Relaxed structures from a DFT study of the D023 Al3Zr(114) / 7.7 F atoms per nm² / D023 Al3Zr(114) junction

They can include metastable forms and reference structures, such as a clean host or a free molecule. Learned potentials proposed many of the starting structures, and made any amorphous part.

The stack (Al117F9Zr39), relaxed in r2SCAN under constraints:
165
Lattice="10.6865 0 0 2.9968 10.9143 0 0 0 35" pbc="T T F"
Zr 3.944 4.786 6.5
Zr 5.442 10.243 6.5
Al 5.217 0.035 6.559
Zr 7.989 0.741 6.619
Al 10.935 1.399 6.559
Al 3.1 2.083 6.564
Al 5.966 2.763 6.559
Al 8.832 3.443 6.555
Al 11.684 4.128 6.559
Al 6.716 5.492 6.559
Zr 9.487 6.198 6.619
Al 12.433 6.856 6.559
Al 4.599 7.54 6.564
Al 7.465 8.22 6.559
Al 10.331 8.901 6.555
Al 13.183 9.585 6.559
Al 9.581 0.303 8.919
Al 1.747 0.987 8.924
Zr 4.693 1.646 8.865
Al 7.465 2.352 8.924
Al 2.496 3.716 8.924
Al 5.348 4.4 8.929
Al 8.214 5.08 8.924
Al 11.08 5.761 8.919
Al 3.245 6.445 8.924
Zr 6.191 7.103 8.865
Al 8.963 7.809 8.924
Al 3.994 9.173 8.924
Al 6.846 9.857 8.929
Al 9.712 10.538 8.924
Zr 10.237 3.058 8.983
Zr 11.735 8.515 8.983
Zr 6.971 3.952 11.234
Al 7.684 6.667 11.167
Zr 8.463 9.426 11.198
Al 3.246 0.562 11.318
Al 6.121 1.272 11.303
Al 8.98 1.939 11.326
Al 1.187 2.604 11.282
Al 4.024 3.284 11.326
Al 9.747 4.63 11.304
Al 4.74 6.04 11.252
Al 10.504 7.385 11.269
Al 2.637 8.073 11.273
Al 5.447 8.791 11.259
Al 11.234 10.119 11.294
Zr 1.808 5.359 11.431
Zr 3.275 10.843 11.378
Al 7.028 8.226 13.283
Al 6.193 5.592 13.499
Zr 9.154 6.274 13.525
Al 9.983 8.988 13.548
Al 4.83 0.28 13.612
Zr 7.722 0.784 13.657
Al 10.491 1.504 13.725
Al 11.201 4.232 13.745
Al 11.943 6.958 13.745
Zr 4.005 7.656 13.733
Al 12.761 9.682 13.734
Al 4.81 10.427 13.716
Zr 2.577 2.218 13.801
Al 5.536 2.907 13.756
Al 8.315 3.573 13.809
Al 3.41 4.92 13.765
F 7.035 9.323 14.8
F 8.897 6.408 15.82
F 5.154 8.179 15.756
F 6.379 5.883 15.912
F 9.133 8.982 16.048
Al 9.176 0.376 16.143
Al 1.406 0.976 16.127
Al 7.102 2.574 16.138
Zr 10.04 3.021 16.077
Al 10.73 5.788 16.077
Zr 7.273 7.68 16.147
Zr 11.538 8.574 16.107
Al 3.636 9.324 16.143
Al 4.162 1.607 16.152
Al 2.048 3.754 16.15
Zr 4.761 4.428 16.2
Al 2.793 6.476 16.156
Al 9.44 10.858 16.189
F 6.98 9.439 17.211
F 7.773 5.314 17.902
F 5.893 7.439 17.887
F 8.453 7.714 17.954
Al 2.848 0.654 18.537
Al 8.568 2.04 18.524
Al 0.75 2.662 18.539
Al 3.537 3.368 18.531
Zr 12.16 5.397 18.49
Al 2.34 8.128 18.51
Zr 3.095 10.843 18.478
Zr 5.636 1.455 18.613
Al 6.423 4.236 18.603
Al 9.345 4.649 18.637
Al 4.356 6.075 18.593
Al 10.826 10.235 18.589
Al 10.195 7.543 18.762
Al 5.076 8.881 18.782
Al 7.953 9.647 18.768
Al 4.34 0.277 20.947
Al 7.243 0.927 20.904
Al 10.074 1.62 20.933
Zr 2.336 2.279 20.898
Al 5.091 3.01 20.939
Al 2.979 5.024 20.929
Al 5.871 5.75 20.896
Al 8.663 6.396 20.912
Al 6.609 8.426 20.924
Al 12.312 9.774 20.933
Al 10.816 4.345 20.99
Al 11.579 7.034 21.034
Zr 3.796 7.714 20.951
Al 4.432 10.504 21.002
Zr 7.859 3.653 21.054
Zr 9.404 9.162 21.101
Zr 4.585 4.59 23.249
Zr 6.089 10.057 23.249
Al 0.887 1.215 23.342
Al 6.59 2.57 23.335
Al 9.491 3.238 23.321
Al 1.639 3.924 23.333
Al 7.343 5.302 23.324
Al 8.086 8.015 23.329
Al 10.996 8.693 23.339
Al 8.843 10.766 23.346
Zr 8.612 0.547 23.378
Al 3.729 1.898 23.36
Zr 10.113 5.997 23.398
Al 2.394 6.654 23.355
Al 5.245 7.345 23.352
Al 3.13 9.386 23.352
Zr 5.344 1.447 25.639
Zr 6.842 6.904 25.639
Al 10.232 0.105 25.693
Al 2.398 0.789 25.698
Al 8.115 2.153 25.698
Al 3.147 3.517 25.698
Al 5.999 4.201 25.703
Al 8.865 4.882 25.698
Al 11.73 5.562 25.693
Al 3.896 6.246 25.698
Al 9.614 7.61 25.698
Al 4.645 8.975 25.698
Al 7.497 9.659 25.703
Al 10.363 10.339 25.698
Zr 10.887 2.859 25.757
Zr 12.386 8.316 25.757
Zr 7.591 3.764 28.003
Zr 9.09 9.221 28.003
Al 3.896 0.377 28.063
Al 6.748 1.061 28.068
Al 9.614 1.742 28.063
Al 1.793 2.422 28.058
Al 4.645 3.106 28.063
Al 10.363 4.47 28.063
Zr 2.448 5.176 28.122
Al 5.394 5.835 28.063
Al 8.246 6.519 28.068
Al 11.112 7.199 28.063
Al 3.292 7.879 28.058
Al 6.144 8.563 28.063
Al 11.861 9.927 28.063
Zr 3.947 10.633 28.122

The stack (Al117F9Zr39), relaxed in r2SCAN under constraints:
165
Lattice="10.6865 0 0 2.9968 10.9143 0 0 0 35" pbc="T T F"
Zr 3.944 4.786 6.5
Zr 5.442 10.243 6.5
Al 5.217 0.035 6.559
Zr 7.989 0.741 6.619
Al 10.935 1.399 6.559
Al 3.1 2.083 6.564
Al 5.966 2.763 6.559
Al 8.832 3.443 6.555
Al 11.684 4.128 6.559
Al 6.716 5.492 6.559
Zr 9.487 6.198 6.619
Al 12.433 6.856 6.559
Al 4.599 7.54 6.564
Al 7.465 8.22 6.559
Al 10.331 8.901 6.555
Al 13.183 9.585 6.559
Al 9.581 0.303 8.919
Al 1.747 0.987 8.924
Zr 4.693 1.646 8.865
Al 7.465 2.352 8.924
Al 2.496 3.716 8.924
Al 5.348 4.4 8.929
Al 8.214 5.08 8.924
Al 11.08 5.761 8.919
Al 3.245 6.445 8.924
Zr 6.191 7.103 8.865
Al 8.963 7.809 8.924
Al 3.994 9.173 8.924
Al 6.846 9.857 8.929
Al 9.712 10.538 8.924
Zr 10.237 3.058 8.983
Zr 11.735 8.515 8.983
Zr 6.968 3.929 11.184
Al 4.738 6.042 11.232
Zr 8.465 9.42 11.213
Al 3.244 0.562 11.326
Al 6.111 1.257 11.291
Al 8.987 1.947 11.319
Al 1.183 2.613 11.266
Al 4.007 3.292 11.294
Al 9.731 4.658 11.299
Al 7.652 6.68 11.252
Al 10.487 7.395 11.293
Al 2.653 8.085 11.269
Al 5.478 8.798 11.296
Al 11.229 10.118 11.308
Zr 1.802 5.382 11.402
Zr 3.274 10.849 11.389
Al 6.172 5.505 13.4
Al 6.94 8.289 13.455
Al 4.783 0.284 13.616
Zr 7.694 0.848 13.642
Zr 9.187 6.301 13.616
Al 10.468 1.546 13.733
Al 5.491 2.896 13.685
Al 11.197 4.241 13.685
Al 3.361 4.959 13.74
Al 11.984 7.039 13.696
Zr 4.031 7.703 13.735
Al 9.958 9.044 13.655
Al 12.71 9.727 13.701
Zr 2.552 2.247 13.757
Al 8.286 3.626 13.765
Al 4.763 10.445 13.8
F 7.228 9.734 14.584
F 6.109 7.806 15.124
F 8.339 6.971 15.528
Al 11.063 5.802 15.913
Al 6.993 2.5 16.032
Al 9.235 0.47 16.086
Al 1.383 1.071 16.131
Al 4.134 1.656 16.113
Zr 9.974 3.208 16.086
Al 2.066 3.745 16.131
Zr 4.73 4.441 16.083
Al 2.92 6.633 16.132
Zr 11.472 8.621 16.102
Al 3.527 9.411 16.088
Al 9.517 10.87 16.165
F 6.479 5.69 16.342
Al 7.038 7.361 16.602
F 7.565 8.993 17.031
F 8.743 4.893 17.231
F 9.682 7.863 17.229
F 5.473 7.831 17.417
Zr 6.801 4.501 18.238
F 7.488 6.72 18.178
Zr 0.09 0.038 18.476
Al 2.891 0.676 18.463
Al 0.794 2.751 18.527
Al 3.678 3.439 18.48
Zr 1.64 5.457 18.469
Zr 5.67 1.481 18.569
Al 8.604 2.053 18.564
Al 2.277 8.245 18.569
Al 10.856 10.337 18.6
Al 4.346 6.096 18.664
Al 5.077 9.033 18.744
Al 7.879 9.734 18.679
Al 9.643 4.774 18.839
Al 10.278 7.542 18.851
Zr 2.438 2.337 20.849
Al 5.214 3.145 20.828
Al 5.934 5.808 20.847
Al 8.674 6.489 20.847
Al 6.655 8.488 20.834
Al 4.437 0.37 20.93
Al 7.287 1.018 20.898
Al 10.154 1.694 20.926
Zr 3.856 7.811 20.931
Al 12.367 9.861 20.934
Zr 8.005 3.747 21.023
Al 3.054 5.094 20.951
Zr 9.447 9.227 21.022
Al 4.455 10.596 20.996
Al 10.989 4.383 21.069
Al 11.697 7.118 21.055
Zr 4.674 4.662 23.224
Zr 6.165 10.127 23.206
Al 0.971 1.291 23.323
Al 3.826 1.966 23.318
Al 6.662 2.634 23.289
Al 9.551 3.316 23.315
Al 1.745 3.983 23.34
Al 7.421 5.379 23.289
Al 2.484 6.731 23.342
Al 5.321 7.417 23.318
Al 8.16 8.091 23.286
Al 11.051 8.774 23.311
Al 3.2 9.462 23.326
Al 8.92 10.831 23.31
Zr 8.689 0.62 23.359
Zr 10.188 6.075 23.367
Zr 5.424 1.521 25.611
Zr 6.923 6.978 25.611
Al 10.313 0.179 25.665
Al 2.478 0.863 25.67
Al 8.196 2.227 25.67
Zr 10.968 2.933 25.729
Al 3.228 3.591 25.67
Al 6.08 4.275 25.675
Al 8.945 4.955 25.67
Al 11.811 5.636 25.665
Al 3.977 6.32 25.67
Al 9.695 7.684 25.67
Zr 12.467 8.39 25.729
Al 4.726 9.048 25.67
Al 7.578 9.732 25.675
Al 10.444 10.413 25.67
Al 3.977 0.451 28.035
Al 6.829 1.135 28.04
Al 9.695 1.815 28.035
Al 1.874 2.496 28.03
Al 4.726 3.18 28.035
Zr 7.672 3.838 27.975
Al 10.444 4.544 28.035
Al 5.475 5.908 28.035
Al 8.327 6.592 28.04
Al 11.193 7.273 28.035
Al 3.372 7.953 28.03
Al 6.224 8.637 28.035
Zr 9.17 9.295 27.975
Al 11.942 10.001 28.035
Zr 2.529 5.25 28.094
Zr 4.028 10.707 28.094

The stack (Al117F9Zr39), relaxed in r2SCAN under constraints:
165
Lattice="10.6865 0 0 2.9968 10.9143 0 0 0 35" pbc="T T F"
Zr 3.944 4.786 6.5
Zr 5.442 10.243 6.5
Al 5.217 0.035 6.559
Zr 7.989 0.741 6.619
Al 10.935 1.399 6.559
Al 3.1 2.083 6.564
Al 5.966 2.763 6.559
Al 8.832 3.443 6.555
Al 11.684 4.128 6.559
Al 6.716 5.492 6.559
Zr 9.487 6.198 6.619
Al 12.433 6.856 6.559
Al 4.599 7.54 6.564
Al 7.465 8.22 6.559
Al 10.331 8.901 6.555
Al 13.183 9.585 6.559
Al 9.581 0.303 8.919
Al 1.747 0.987 8.924
Zr 4.693 1.646 8.865
Al 7.465 2.352 8.924
Al 2.496 3.716 8.924
Al 5.348 4.4 8.929
Al 8.214 5.08 8.924
Al 11.08 5.761 8.919
Al 3.245 6.445 8.924
Zr 6.191 7.103 8.865
Al 8.963 7.809 8.924
Al 3.994 9.173 8.924
Al 6.846 9.857 8.929
Al 9.712 10.538 8.924
Zr 10.237 3.058 8.983
Zr 11.735 8.515 8.983
Zr 6.973 3.964 11.244
Al 2.692 8.068 11.237
Zr 8.448 9.422 11.216
Al 3.272 0.575 11.291
Al 6.098 1.269 11.31
Al 8.995 1.944 11.292
Al 1.176 2.599 11.263
Al 4.018 3.295 11.296
Al 9.73 4.664 11.285
Al 4.749 6.024 11.285
Al 7.582 6.725 11.277
Al 10.473 7.403 11.303
Al 5.494 8.757 11.266
Al 11.224 10.127 11.291
Zr 1.806 5.358 11.392
Zr 3.308 10.822 11.363
Zr 7.74 0.833 13.612
Al 10.523 1.488 13.639
Al 11.23 4.146 13.636
Al 6.212 5.636 13.612
Zr 9.189 6.279 13.56
Al 12.042 7.056 13.552
Al 6.945 8.359 13.585
Al 12.735 9.715 13.642
Al 4.776 0.169 13.674
Zr 2.606 2.201 13.735
Al 5.531 2.886 13.678
Al 8.369 3.6 13.712
Al 3.375 4.933 13.734
Al 9.822 9.08 13.658
Al 4.918 10.385 13.664
Zr 4.035 7.691 13.75
F 11.014 6.577 14.987
Al 8.326 7.997 15.84
Zr 10.02 3.039 15.915
Al 7.652 5.288 15.909
Zr 11.512 8.677 15.941
Al 9.186 0.437 16.034
Al 1.341 1.071 16.038
Al 4.227 1.776 16.089
Al 7.055 2.484 16.077
Al 2.125 3.758 16.117
Zr 4.859 4.559 16.133
Al 5.598 7.297 16.116
Al 3.568 9.346 16.054
Zr 6.324 10.006 16.111
Al 9.291 10.705 16.059
Al 2.917 6.595 16.235
F 9.568 4.975 16.955
F 11.974 5.715 17.04
F 10.083 7.431 17.084
Al 10.532 5.994 18.022
Zr 0.069 0.034 18.424
Al 8.566 1.999 18.448
Al 0.943 2.743 18.397
Al 2.422 8.2 18.442
Al 10.835 10.331 18.432
Al 2.904 0.688 18.493
Al 3.582 3.493 18.492
Al 6.366 4.177 18.513
Al 4.281 6.16 18.514
Zr 7.021 6.949 18.498
Al 5.132 8.968 18.51
Zr 5.629 1.456 18.555
F 8.603 3.773 18.913
F 9.11 6.335 19.036
F 9.813 8.948 18.963
F 10.922 4.607 19.079
F 11.499 7.025 19.131
Al 7.305 0.964 20.831
Al 3.028 5.081 20.839
Al 4.442 0.285 20.879
Al 10.167 1.654 20.949
Zr 2.44 2.29 20.866
Al 5.168 3.028 20.888
Al 5.926 5.751 20.854
Zr 3.957 7.793 20.869
Al 6.693 8.512 20.864
Al 4.493 10.558 20.931
Al 8.626 6.5 21.032
Al 12.413 9.86 20.951
Zr 7.926 3.689 21.052
Al 10.998 4.284 21.119
Al 11.787 7.174 21.125
Zr 9.456 9.231 21.079
Zr 4.691 4.633 23.196
Zr 6.169 10.09 23.206
Al 0.965 1.261 23.321
Al 3.821 1.932 23.33
Al 6.664 2.596 23.32
Al 9.534 3.289 23.344
Al 7.431 5.334 23.339
Zr 10.226 6.046 23.314
Al 5.351 7.385 23.31
Al 3.211 9.427 23.322
Al 8.918 10.826 23.328
Zr 8.693 0.596 23.375
Al 1.774 3.968 23.372
Al 2.529 6.688 23.374
Al 8.178 8.086 23.353
Al 11.043 8.766 23.357
Zr 5.43 1.491 25.626
Zr 6.928 6.948 25.626
Al 10.318 0.149 25.681
Al 2.484 0.833 25.686
Al 8.202 2.197 25.686
Zr 10.974 2.903 25.745
Al 3.233 3.561 25.686
Al 6.085 4.245 25.69
Al 8.951 4.926 25.686
Al 11.817 5.606 25.681
Al 3.982 6.29 25.686
Al 9.7 7.654 25.686
Zr 12.472 8.36 25.745
Al 4.731 9.019 25.686
Al 7.583 9.703 25.69
Al 10.449 10.383 25.686
Al 1.879 2.466 28.046
Zr 7.677 3.808 27.991
Al 3.378 7.923 28.046
Zr 9.176 9.265 27.991
Al 3.982 0.421 28.05
Al 6.834 1.105 28.055
Al 9.7 1.786 28.05
Al 4.731 3.15 28.05
Al 10.449 4.514 28.05
Zr 2.535 5.22 28.11
Al 5.481 5.879 28.05
Al 8.333 6.563 28.055
Al 11.199 7.243 28.05
Al 6.23 8.607 28.05
Al 11.948 9.971 28.05
Zr 4.033 10.678 28.11

The stack (Al117F9Zr39), relaxed in r2SCAN under constraints:
165
Lattice="10.6865 0 0 2.9968 10.9143 0 0 0 35" pbc="T T F"
Zr 3.944 4.786 6.5
Zr 5.442 10.243 6.5
Al 5.217 0.035 6.559
Zr 7.989 0.741 6.619
Al 10.935 1.399 6.559
Al 3.1 2.083 6.564
Al 5.966 2.763 6.559
Al 8.832 3.443 6.555
Al 11.684 4.128 6.559
Al 6.716 5.492 6.559
Zr 9.487 6.198 6.619
Al 12.433 6.856 6.559
Al 4.599 7.54 6.564
Al 7.465 8.22 6.559
Al 10.331 8.901 6.555
Al 13.183 9.585 6.559
Al 9.581 0.303 8.919
Al 1.747 0.987 8.924
Zr 4.693 1.646 8.865
Al 7.465 2.352 8.924
Al 2.496 3.716 8.924
Al 5.348 4.4 8.929
Al 8.214 5.08 8.924
Al 11.08 5.761 8.919
Al 3.245 6.445 8.924
Zr 6.191 7.103 8.865
Al 8.963 7.809 8.924
Al 3.994 9.173 8.924
Al 6.846 9.857 8.929
Al 9.712 10.538 8.924
Zr 10.237 3.058 8.983
Zr 11.735 8.515 8.983
Al 1.212 2.606 11.245
Zr 6.961 3.951 11.239
Zr 8.448 9.414 11.178
Al 3.254 0.581 11.288
Al 6.077 1.261 11.313
Al 8.993 1.944 11.301
Al 4.021 3.303 11.315
Al 9.737 4.638 11.306
Al 4.762 6.018 11.312
Al 7.579 6.712 11.261
Al 10.472 7.38 11.258
Al 2.674 8.086 11.274
Al 5.482 8.761 11.261
Al 11.244 10.118 11.284
Zr 1.811 5.382 11.403
Zr 3.311 10.849 11.379
Zr 9.165 6.283 13.535
Al 6.979 8.353 13.499
Al 9.978 9.025 13.514
Al 4.745 0.115 13.638
Zr 7.736 0.82 13.575
Al 11.275 4.159 13.574
Al 10.485 1.525 13.712
Al 5.529 2.846 13.722
Al 8.333 3.55 13.713
Al 6.282 5.613 13.707
Al 11.994 7.167 13.654
Al 12.738 9.714 13.744
Al 4.886 10.379 13.685
Zr 2.577 2.215 13.791
Al 3.392 4.936 13.762
Zr 4.066 7.673 13.757
F 10.649 5.079 15.013
F 11.387 7.325 15.683
F 8.937 6.589 15.778
Al 9.24 10.824 15.821
Al 9.127 0.316 16.086
Al 1.295 1.058 16.085
Al 7.099 2.376 16.133
Zr 10.022 3.061 16.058
Al 7.717 4.943 16.139
Al 2.816 6.533 16.147
Al 5.508 7.203 16.147
Al 3.512 9.241 16.096
Zr 6.27 10.005 16.081
Al 4.167 1.72 16.156
Al 2.176 3.764 16.189
Zr 4.913 4.474 16.211
F 9.501 9.048 16.151
F 7.127 7.963 16.515
Al 10.06 7.517 16.828
F 10.518 6.016 17.668
F 11.199 8.456 17.889
F 8.891 7.647 18.096
Al 2.392 8.12 18.415
Zr 3.137 10.886 18.448
Al 2.903 0.578 18.495
Al 8.568 1.988 18.493
Al 0.749 2.697 18.5
Al 3.671 3.295 18.527
Zr 5.654 1.277 18.583
Al 6.424 4.022 18.581
Al 9.283 4.561 18.561
Zr 1.727 5.291 18.552
Al 4.383 6.052 18.554
Al 5.096 8.848 18.563
Zr 7.082 6.762 18.656
F 9.344 9.876 18.675
Al 11.074 10.322 18.68
Zr 2.351 2.232 20.833
Al 4.349 0.22 20.922
Al 7.227 0.941 20.949
Al 10.086 1.59 20.907
Al 5.129 2.931 20.908
Al 10.854 4.319 20.911
Al 5.849 5.664 20.947
Al 8.737 6.394 20.942
Al 11.579 7.039 20.937
Zr 3.849 7.679 20.858
Al 6.626 8.404 20.903
Al 12.335 9.755 20.938
Al 4.445 10.455 20.948
Zr 7.901 3.687 20.985
Al 3.01 4.981 20.983
Zr 9.393 9.158 21.008
Zr 4.614 4.55 23.232
Zr 6.097 10.012 23.216
Al 0.906 1.178 23.305
Al 3.754 1.849 23.308
Al 6.625 2.538 23.295
Al 9.521 3.214 23.275
Al 1.656 3.892 23.31
Al 7.372 5.282 23.295
Al 2.394 6.634 23.301
Al 5.258 7.311 23.311
Al 8.122 8.003 23.302
Al 11.01 8.668 23.286
Al 3.15 9.352 23.314
Al 8.864 10.737 23.303
Zr 8.646 0.524 23.365
Zr 10.138 5.968 23.377
Zr 5.365 1.419 25.605
Zr 6.864 6.876 25.605
Al 10.254 0.076 25.66
Al 2.419 0.76 25.664
Al 8.137 2.125 25.664
Zr 10.909 2.831 25.724
Al 3.168 3.489 25.664
Al 6.02 4.173 25.669
Al 8.886 4.853 25.664
Al 11.752 5.533 25.66
Al 3.918 6.217 25.664
Al 9.635 7.582 25.664
Zr 12.407 8.288 25.724
Al 4.667 8.946 25.664
Al 7.519 9.63 25.669
Al 10.385 10.31 25.664
Al 3.918 0.349 28.029
Al 6.77 1.033 28.034
Al 9.635 1.713 28.029
Al 1.815 2.393 28.024
Al 4.667 3.077 28.029
Zr 7.613 3.736 27.97
Al 10.385 4.442 28.029
Al 5.416 5.806 28.029
Al 8.268 6.49 28.034
Al 11.134 7.17 28.029
Al 3.313 7.851 28.024
Al 6.165 8.535 28.029
Zr 9.111 9.193 27.97
Al 11.883 9.899 28.029
Zr 2.47 5.148 28.088
Zr 3.968 10.605 28.088

The stack (Al117F9Zr39), relaxed in r2SCAN under constraints:
165
Lattice="10.6865 0 0 2.9968 10.9143 0 0 0 35" pbc="T T F"
Zr 3.944 4.786 6.5
Zr 5.442 10.243 6.5
Al 5.217 0.035 6.559
Zr 7.989 0.741 6.619
Al 10.935 1.399 6.559
Al 3.1 2.083 6.564
Al 5.966 2.763 6.559
Al 8.832 3.443 6.555
Al 11.684 4.128 6.559
Al 6.716 5.492 6.559
Zr 9.487 6.198 6.619
Al 12.433 6.856 6.559
Al 4.599 7.54 6.564
Al 7.465 8.22 6.559
Al 10.331 8.901 6.555
Al 13.183 9.585 6.559
Al 9.581 0.303 8.919
Al 1.747 0.987 8.924
Zr 4.693 1.646 8.865
Al 7.465 2.352 8.924
Al 2.496 3.716 8.924
Al 5.348 4.4 8.929
Al 8.214 5.08 8.924
Al 11.08 5.761 8.919
Al 3.245 6.445 8.924
Zr 6.191 7.103 8.865
Al 8.963 7.809 8.924
Al 3.994 9.173 8.924
Al 6.846 9.857 8.929
Al 9.712 10.538 8.924
Zr 10.237 3.058 8.983
Zr 11.735 8.515 8.983
Zr 6.971 3.938 11.204
Al 4.726 6.03 11.214
Al 7.64 6.695 11.244
Al 5.451 8.782 11.21
Al 3.232 0.578 11.267
Al 6.121 1.255 11.311
Al 9.001 1.927 11.327
Al 1.19 2.6 11.273
Al 4.017 3.289 11.304
Al 9.745 4.642 11.278
Al 10.493 7.403 11.278
Al 2.637 8.081 11.262
Zr 8.442 9.419 11.271
Al 11.235 10.12 11.326
Zr 1.796 5.376 11.414
Zr 3.314 10.825 11.411
Al 6.157 5.596 13.393
Al 6.869 8.304 13.437
Zr 9.23 6.232 13.532
Al 4.736 0.211 13.576
Zr 7.75 0.852 13.684
Al 5.489 2.857 13.702
Al 8.442 3.547 13.678
Al 11.232 4.223 13.719
Al 3.4 4.944 13.716
Al 11.965 7.008 13.711
Zr 4.005 7.681 13.673
Al 9.974 9.03 13.672
Al 12.753 9.713 13.725
Al 10.54 1.498 13.75
Zr 2.574 2.248 13.776
Al 4.969 10.353 13.81
F 7.54 8.35 15.133
F 7.775 10.756 15.546
F 8.538 6.148 15.619
Al 10.941 5.751 16.015
Al 9.311 0.407 16.104
Al 7.094 2.407 16.132
Zr 10.097 3.089 16.128
Zr 4.834 4.683 16.105
Al 2.841 6.631 16.121
F 6.104 6.556 16.066
Zr 11.506 8.602 16.108
Al 3.706 9.324 16.142
Al 1.451 1.039 16.16
Al 4.197 1.719 16.203
Al 2.149 3.79 16.156
Al 9.54 10.792 16.223
F 6.993 4.27 16.306
Al 7.62 7.296 16.543
F 5.13 8.551 17.019
F 9.442 7.747 17.117
F 7.404 8.814 17.439
F 7.519 6.403 18.032
Zr 0.084 0.092 18.539
Al 2.923 0.715 18.54
Al 3.763 3.522 18.546
Zr 6.77 4.414 18.534
Zr 1.645 5.476 18.506
Al 8.629 2.089 18.569
Al 0.915 2.744 18.563
Al 12.946 8.274 18.595
Al 10.846 10.288 18.616
Zr 5.706 1.494 18.683
Al 4.389 6.135 18.695
Al 9.662 4.661 18.757
Al 10.25 7.543 18.817
Al 5.07 9.061 18.755
Al 7.914 9.771 18.838
Zr 2.46 2.347 20.916
Al 5.225 3.152 20.92
Al 8.688 6.45 20.85
Zr 3.871 7.821 20.936
Al 6.655 8.493 20.902
Al 4.448 0.381 21.028
Al 7.331 0.995 20.953
Al 10.177 1.713 20.964
Al 3.08 5.106 20.975
Al 5.934 5.802 20.96
Al 12.377 9.866 20.978
Al 4.479 10.605 21.038
Zr 8.019 3.728 21.138
Al 10.981 4.403 21.065
Al 11.692 7.118 21.073
Zr 9.456 9.202 21.079
Zr 4.668 4.66 23.294
Al 8.156 8.081 23.338
Zr 6.169 10.125 23.271
Zr 8.697 0.613 23.411
Al 0.977 1.289 23.375
Al 3.818 1.966 23.389
Al 6.661 2.625 23.362
Al 9.574 3.31 23.373
Al 1.74 3.991 23.379
Al 7.42 5.374 23.36
Zr 10.189 6.072 23.406
Al 2.48 6.729 23.382
Al 5.317 7.417 23.365
Al 11.061 8.764 23.359
Al 3.209 9.46 23.367
Al 8.929 10.817 23.376
Al 10.316 0.176 25.72
Al 2.481 0.86 25.725
Zr 5.427 1.518 25.666
Al 8.199 2.224 25.725
Al 3.23 3.588 25.725
Al 6.082 4.272 25.73
Al 8.948 4.953 25.725
Al 11.814 5.633 25.72
Al 3.979 6.317 25.725
Zr 6.925 6.975 25.666
Al 9.697 7.681 25.725
Al 4.729 9.045 25.725
Al 7.581 9.729 25.73
Al 10.447 10.41 25.725
Zr 10.971 2.93 25.784
Zr 12.469 8.387 25.784
Zr 7.675 3.835 28.03
Zr 9.173 9.292 28.03
Al 3.979 0.448 28.09
Al 6.831 1.132 28.094
Al 9.697 1.813 28.09
Al 1.877 2.493 28.085
Al 4.729 3.177 28.09
Al 10.447 4.541 28.09
Zr 2.532 5.247 28.149
Al 5.478 5.905 28.09
Al 8.33 6.589 28.094
Al 11.196 7.27 28.09
Al 3.375 7.95 28.085
Al 6.227 8.634 28.09
Al 11.945 9.998 28.09
Zr 4.03 10.704 28.149
